Relaxed structures: amorphous Sb18As13Te56.6Se12.4

A learned potential made each cell by melting and quenching, and set its density. DFT then relaxed only the atoms.

A cell of the glass (As10Sb14Se10Te45), relaxed in r2SCAN-D3:
79
Lattice="13.8132 0 0 0 13.8132 0 0 0 13.8132" pbc="T T T"
Te 0.801 5.392 0.05
Te 2.925 13.337 0.105
Te 3.713 7.595 0.312
As 6.043 3.863 0.437
Sb 1.929 2.867 0.748
Te 11.168 10.544 0.736
Sb 9.338 5.457 0.777
Se 7.567 9.083 0.768
Sb 8.421 0.72 1.401
Sb 5.207 9.787 1.466
Te 0.633 10.278 1.857
Se 7.676 3.176 2.205
Se 13.777 2.423 2.42
Se 6.547 13.09 2.467
Te 11.992 5.251 2.644
Te 2.259 7.013 2.677
Sb 12.346 12.503 2.702
Te 10.713 8.008 3.003
Te 6.231 6.303 3.081
Se 3.317 3.756 3.168
As 2.671 10.86 3.48
Te 10.255 0.693 3.598
Te 3.741 1.346 3.675
Te 0.852 0.462 3.809
As 5.738 8.739 3.897
Te 9.303 10.33 4.263
As 3.298 8.616 4.447
Sb 10.345 4.028 4.47
Sb 7.625 12.967 4.911
Te 9.363 6.747 5.119
As 6.76 1.785 5.329
Te 0.777 5.209 5.327
Te 5.453 5.083 5.441
Te 12.551 10.996 5.365
Te 13.49 7.955 5.497
Te 1.521 11.637 5.727
Te 5.253 11.594 5.887
Te 4.524 1.397 6.654
Te 12.341 4.492 6.907
As 11.487 7.005 7.032
Sb 9.725 9.847 7.091
Te 8.437 2.448 7.207
Te 7.568 5.386 7.392
Sb 2.912 4.848 7.582
Te 1.268 1.169 7.663
Sb 12.504 13.761 7.839
Te 9.073 12.526 7.853
Te 2.951 7.633 8.125
Te 7.462 8.571 8.234
Sb 6.279 11.651 8.539
Te 13.62 8.355 9.033
Te 3.264 11.186 9.219
Te 5.492 0.601 9.294
Te 10.088 5.24 9.403
Te 11.497 2.118 9.464
Te 5.214 4.656 9.689
Se 13.351 12.29 9.769
Te 1.206 4.633 9.922
Sb 1.799 13.632 10.124
Te 11.262 9.551 10.156
Sb 7.468 2.459 10.308
Sb 9.233 7.622 10.649
As 2.858 7.006 10.732
Te 9.68 0.653 10.919
Te 3.317 3.211 11.242
Se 5.017 8.475 11.315
Se 1.056 8.481 11.366
As 3.858 10.507 11.759
Te 0.228 1.752 12.288
Te 12.418 4.368 12.25
As 7.507 9.96 12.315
Se 5.914 11.778 12.327
Te 6.008 1.671 12.746
Te 9.485 11.751 12.681
Se 7.255 5.399 12.891
Te 11.149 6.988 12.967
As 1.003 11.8 13.454
Te 12.569 13.466 13.533
Te 10.436 3 13.604

A cell of the glass (As11Sb15Se10Te46), relaxed in r2SCAN-D3:
82
Lattice="13.9738 0 0 0 13.9738 0 0 0 13.9738" pbc="T T T"
Te 12.218 5.622 0.006
Se 10.848 1.935 0.325
Te 3.212 13.906 0.42
Te 8.969 7.927 0.582
Te 13.647 12.009 0.701
Sb 2.338 10.481 0.926
As 13.954 1.824 0.958
Te 0.656 8.203 1.246
Te 8.804 4.009 1.4
Te 0.225 4.414 1.529
Te 5.426 12.582 1.497
Te 4.73 8.73 1.636
As 10.418 6.122 1.874
Te 7.108 0.882 1.99
Te 6.478 5.401 2.159
As 11.975 1.158 2.341
Sb 8.533 10.055 2.407
Te 1.942 1.217 2.621
Sb 5.058 3.082 3.037
Te 11.18 9.732 3.367
As 3.05 7.95 3.537
Te 3.05 5.28 3.712
Te 2.167 11.115 3.697
Se 11.849 3.075 3.757
Se 7.212 8.835 4.275
Te 11.933 12.202 4.281
Sb 4.844 11.804 4.407
Te 8.05 13.519 4.388
Sb 9.298 2.889 4.457
Se 13.096 6.689 4.483
Se 4.005 0.21 4.97
As 13.888 8.779 5.154
Se 6.343 3.214 5.403
Te 9.534 5.55 5.452
As 4.169 8.585 5.643
Se 1.322 2.551 5.701
Sb 1.047 5.336 5.967
Sb 6.202 0.828 6.222
Sb 8.897 9.047 6.221
Te 5.449 6.473 6.44
Te 0.931 12.762 6.779
Te 1.891 8.291 6.972
Sb 13.224 1.782 7.127
Te 8.573 11.892 7.106
Te 9.636 1.96 7.205
Sb 12.17 11.963 7.156
Te 12.326 9.2 7.282
Se 4.575 11.221 7.399
Te 2.955 3.841 7.721
As 10.007 4.498 7.828
Te 12.779 4.516 8.045
Te 7.117 7.927 8.126
As 6.48 11.571 8.765
Te 6.753 3.807 8.958
Sb 2.476 12.066 9.085
Te 3.79 0.614 9.206
As 6.352 0.112 9.308
Te 0.043 1.866 9.85
Te 4.281 4.499 10.11
Te 9.826 9.415 10.199
Te 13.477 7.449 10.367
Te 10.183 0.481 10.474
Te 12.021 11.42 10.572
Te 10.39 3.25 10.921
Te 0.416 13.352 11.038
Te 10.799 6.959 11.057
Te 5.326 7.019 11.54
Te 2.856 8.74 11.497
As 13.956 9.728 11.531
Sb 7.675 3.404 11.61
Te 1.51 5.027 11.713
As 8.421 12.008 11.75
Te 4.508 11.195 11.872
Te 6.379 13.724 11.945
Se 7.837 5.94 12.043
Te 6.946 9.776 12.134
Te 2.511 2.493 12.501
Sb 11.506 13.661 12.941
Sb 3.29 6.437 13.576
Te 4.579 3.708 13.95
Sb 12.583 9.543 13.861
Se 9.487 12.182 13.86

A cell of the glass (As10Sb14Se10Te45), relaxed in r2SCAN-D3:
79
Lattice="13.8132 0 0 0 13.8132 0 0 0 13.8132" pbc="T T T"
Sb 3.282 9.595 0.154
Te 13.713 9.782 0.354
Sb 5.223 4.315 0.466
Se 7.77 4.717 0.922
Se 9.861 8.576 1.043
Sb 11.472 12.866 1.081
Te 3.786 13.643 1.288
Te 3.654 6.62 1.384
Te 13.573 6.807 1.441
Se 13.758 0.069 2.022
Te 7.026 0.824 2.101
Te 13.07 4.092 2.202
Te 4.664 11.409 2.718
Te 12.594 10.237 2.835
As 7.75 3.211 2.958
Sb 9.116 6.947 2.962
Te 1.913 3.779 3.144
Se 8.48 11.065 3.146
Te 6.474 7.961 3.295
Te 9.353 13.425 3.429
Te 5.192 3.783 3.61
As 0.276 12.239 3.716
Te 10.882 2.443 3.99
Sb 1.662 8.204 4.597
Te 1.876 1.591 4.863
Se 11.942 5.758 5.128
Se 9.855 8.336 5.141
Sb 3.437 12.087 5.164
Sb 5.772 6.084 5.29
Te 12.088 12.474 5.391
Sb 7.839 9.939 5.514
Te 8.543 5.291 5.726
As 12.522 3.521 5.775
Te 2.173 5.724 5.892
Te 3.822 9.362 6.036
Te 5.881 13.223 6.028
Te 7.486 2.706 6.063
Se 13.461 8.858 6.086
Sb 9.838 1.281 6.665
As 12.854 6.777 7.135
As 1.994 2.569 7.279
Te 9.464 11.366 7.51
Te 4.535 3.042 7.746
Se 11.188 3.239 7.791
Te 12.881 13.686 7.883
Se 7.075 8.024 8.14
As 10.89 7.973 8.134
Te 2.413 0.037 8.235
As 5.107 0.422 8.349
Te 2.479 6.569 8.586
Sb 8.903 6.208 8.77
Te 13.438 11.134 8.908
Te 8.351 0.55 9.134
Te 0.755 4.512 9.334
Sb 8.15 9.942 9.543
Te 2.309 11.045 9.545
Te 5.68 11.342 9.63
As 7.482 2.885 10.012
Te 12.367 8.276 10.285
Te 13.409 1.106 10.809
Sb 3.592 2.919 10.984
As 10.661 12.261 11.137
As 10.761 0.965 11.201
Te 9.618 3.842 11.217
Te 12.849 5.755 11.299
Te 8.494 6.371 11.649
Se 4.435 5.321 11.678
Te 2.033 8.46 11.691
Te 6.063 1.807 11.99
Sb 5.965 12.048 12.374
Te 13.119 12.134 12.44
Te 2.862 12.278 12.606
Sb 2.003 5.919 12.97
Te 9.02 11.716 13.005
Te 6.025 9.383 13.339
Te 13.406 2.526 13.409
Te 2.481 2.516 13.629
Te 10.463 1.518 13.806
Te 11.076 6.6 13.783

A cell of the glass (As11Sb15Se10Te46), relaxed in r2SCAN-D3:
82
Lattice="13.9738 0 0 0 13.9738 0 0 0 13.9738" pbc="T T T"
Te 1.019 5.717 0.295
Sb 7.282 12.264 0.265
Te 13.308 12.844 0.401
Se 9.637 13.387 0.571
Se 8.225 9.823 0.699
Sb 10.989 11.177 0.65
Se 10.771 7.156 0.908
Te 0.516 1.937 1.617
Te 4.417 3.331 1.609
Te 4.021 13.26 2.046
Te 11.454 3.389 2.22
Te 2.737 8.391 2.493
Te 8.887 4.259 2.918
As 9.606 6.806 2.905
Te 12.957 8.573 2.927
Sb 5.926 1.181 2.96
As 4.692 10.074 3.112
Te 2.09 3.675 3.181
Sb 11.484 0.745 3.328
Sb 8.406 9.769 3.344
Se 6.269 8.377 3.718
Te 0.534 11.668 3.728
Se 7.304 12.181 3.656
Te 3.977 5.979 4.464
Te 11.638 6.849 4.676
Se 10.84 11.741 4.668
Sb 1.1 9.092 4.809
Te 9.178 1.302 4.86
Sb 2.642 12.966 5.115
As 4.657 1.714 5.3
Te 5.864 4.058 5.349
Se 4.03 10.747 5.365
Te 13.324 1.125 5.505
As 8.856 12.75 5.505
Te 0.268 4.838 6.005
Se 7.641 6.659 6.225
Te 10.63 4.291 6.394
Sb 12.969 12.252 6.446
Te 9.342 8.547 6.536
As 2.546 6.748 6.571
Te 6.609 1.095 6.956
Te 1.793 2.719 7.317
Te 12.891 9.293 7.394
Te 4.494 8.416 7.599
Te 7.422 10.346 7.674
Te 1.69 12.548 7.823
Sb 11.161 1.66 7.997
As 12.486 5.457 7.985
Sb 8.442 5.038 8.108
Te 3.456 4.864 8.497
Te 5.58 12.928 8.501
Sb 1.142 9.433 9.105
Te 11.839 12.975 9.065
Te 3.39 0.978 9.2
Sb 8.77 12.997 9.194
As 5.567 6.74 9.256
Te 9.993 6.944 9.505
Te 12.753 3.4 9.646
Te 5.168 2.994 9.89
Te 8.995 1.694 10.013
Te 0.576 6.774 10.11
Te 4.528 10.43 10.325
Sb 7.171 9.245 10.351
As 0.402 0.85 10.903
As 0.113 10.795 11.351
Te 10.269 5.003 11.509
Te 4.191 6.837 11.525
As 8.227 11.548 11.526
Te 1.969 12.69 11.66
Te 10.618 10.577 11.844
Se 1.62 2.773 11.9
Te 5.809 0.679 12.329
Te 12.292 0.669 12.538
Sb 13.317 7.309 12.619
Te 6.122 4.559 12.656
Se 0.871 9.364 13.115
Te 4.426 10.71 13.149
Te 5.889 8.265 13.303
Te 8.451 6.058 13.385
As 13.857 3.484 13.479
Te 7.643 2.285 13.593
Sb 3.274 1.109 13.916

A cell of the glass (As10Sb14Se10Te45), relaxed in r2SCAN-D3:
79
Lattice="13.8132 0 0 0 13.8132 0 0 0 13.8132" pbc="T T T"
As 12.165 0.697 0.141
Se 4.026 9.603 0.157
Sb 1.604 10.718 0.353
Te 8.939 10.998 0.399
Te 3.153 13.786 0.606
Te 12.351 11.92 0.827
Te 0.125 8.441 1.169
Te 9.771 3.545 1.396
Se 7.66 7.303 1.427
Te 5.631 3.496 1.826
Te 1.105 2.307 1.954
Te 6.703 11.691 1.953
As 8.975 1.222 2.258
Te 3.054 6.489 2.275
Sb 9.858 8.655 2.328
Te 13.2 4.473 3.175
Te 1.862 11.168 3.179
Sb 6.128 8.258 3.314
Se 11.476 6.651 3.533
Sb 4.121 12.895 3.461
Te 6.734 1.654 3.608
Sb 4.395 4.678 4.036
Te 11.701 10.754 3.99
Te 11.815 1.042 4.098
Te 8.378 9.321 4.605
Te 2.71 1.213 4.728
Se 6.405 6.122 4.843
Te 1.377 7.51 4.777
Se 8.35 13.01 4.879
As 0.626 5.021 5.423
Te 9.495 3.87 5.611
As 10.508 6.533 5.736
Sb 10.776 12.899 5.839
Te 4.878 11.446 5.872
Te 13.181 1.914 6.314
Te 12.169 9.13 6.274
Te 0.516 12.087 6.627
Te 3.296 7.95 6.731
Se 5.91 1.58 6.932
As 12.448 5.424 6.896
Sb 7.038 13.034 7.152
Sb 2.907 13.558 7.176
As 11.094 3.061 7.548
Sb 7.354 4.725 7.609
Te 2.983 5.167 7.709
Te 9.659 0.856 8.269
Te 8.626 7.083 8.378
Te 10.843 10.312 8.373
Te 2.235 2.248 8.711
Te 13.191 7.061 8.749
As 2.423 9.788 9.035
Se 4.838 9.761 9.215
Sb 13.448 11.839 9.321
Sb 4.983 1.922 9.447
Te 5.067 5.488 9.576
Se 5.017 13.056 9.715
Te 8.24 3.091 9.907
Se 12.516 0.413 9.988
Te 8.125 10.55 10.268
Te 0.055 5.051 10.635
Te 2.196 12.176 10.578
Te 11.327 3.986 10.773
Sb 9.997 6.535 10.94
Te 7.45 13.14 10.875
Te 1.981 8.044 10.999
Sb 4.758 8.022 11.253
Te 7.679 5.205 11.863
Te 0.188 0.742 12.054
Te 10.095 0.639 12.324
As 3.036 4.188 12.29
Te 11.684 10.603 12.26
Te 4.228 1.853 12.54
Te 7.679 9.004 12.662
As 12.649 8.036 12.766
Sb 5.176 11.879 13.409
Te 0.819 4.188 13.681
Te 4.511 5.844 13.693
As 8.323 1.938 13.808
Se 10.949 6.78 13.759

A cell of the glass (As11Sb15Se10Te46), relaxed in r2SCAN-D3:
82
Lattice="13.9738 0 0 0 13.9738 0 0 0 13.9738" pbc="T T T"
Te 6.849 1.174 0.048
Te 8.861 8.262 0.268
Se 4.554 12.465 0.676
Te 9.882 3.603 0.787
As 13.341 0.915 1.044
Te 1.025 7.243 1.119
As 9.219 1.067 1.23
Sb 1.77 3.924 1.326
Se 8.414 11.976 1.707
Te 1.994 1.024 1.797
Sb 6.074 10.727 1.836
Se 6.357 4.849 1.917
Te 12.28 12.042 2.231
As 5.527 2.676 2.523
Se 2.1 10.874 2.551
Sb 9.869 9.289 2.913
Te 12.207 2.185 3.161
Sb 0.057 9.546 3.375
Sb 8.426 4.473 3.547
Te 11.423 6.939 3.505
Te 0.086 4.206 3.643
Se 7.739 7.898 3.637
Se 7.499 2.03 3.817
Te 3.735 7.406 3.757
Te 3.798 3.662 4.349
Te 4.641 13.635 4.328
As 2.598 1.34 4.442
Te 10.927 13.296 4.537
Se 1.422 7.455 4.762
Sb 2.87 11.462 5.076
Te 4.887 9.181 5.603
Te 7.377 11.64 5.624
Te 0.498 13.331 5.626
Te 10.069 10.93 5.684
Te 6.774 5.199 5.867
As 7.947 7.547 6.022
Te 10.565 6.97 6.14
Te 13.683 10.647 6.071
Te 9.903 3.081 6.583
Sb 8.664 0.354 6.725
Te 12.384 1.787 6.786
Sb 0.577 4.87 7.502
Te 13.609 7.64 7.75
Sb 2.937 8.569 7.707
Te 3.276 5.659 7.802
Te 6.196 1.147 7.864
Te 2.532 2.207 8.032
Te 3.796 11.874 8.036
Sb 1.504 13.43 8.39
Sb 6.252 3.774 8.804
Te 9.861 12.945 8.938
Te 7.508 11.308 9.235
Te 12.46 0.875 9.376
Te 9.204 4.527 9.393
Te 10.519 9.292 9.355
Te 6.647 7.027 9.524
Te 4.948 9.231 9.618
Te 13.948 10.72 9.84
Se 13.662 4.562 9.932
As 12.07 7.219 9.896
Sb 1.286 2.639 10.648
As 8.488 8.454 10.814
Se 5.235 2.553 10.97
Te 9.571 2.335 11.132
Te 1.733 7.227 11.184
Te 6.981 13.055 11.405
As 12.787 12.322 11.467
As 13.441 8.498 11.566
Te 2.788 13.887 11.585
Te 3.456 4.241 11.79
Te 9.549 6.238 11.827
Sb 4.608 11.69 12.171
Sb 7.699 3.637 12.894
Te 0.822 12.721 13.129
Se 10.423 0.181 13.228
Sb 9.324 11.698 13.201
As 2.507 8.611 13.276
As 6.481 9.343 13.516
Te 13.586 3.209 13.579
Te 12.592 6.762 13.746
Te 12.123 10.57 13.662
Te 4.768 7.37 13.825
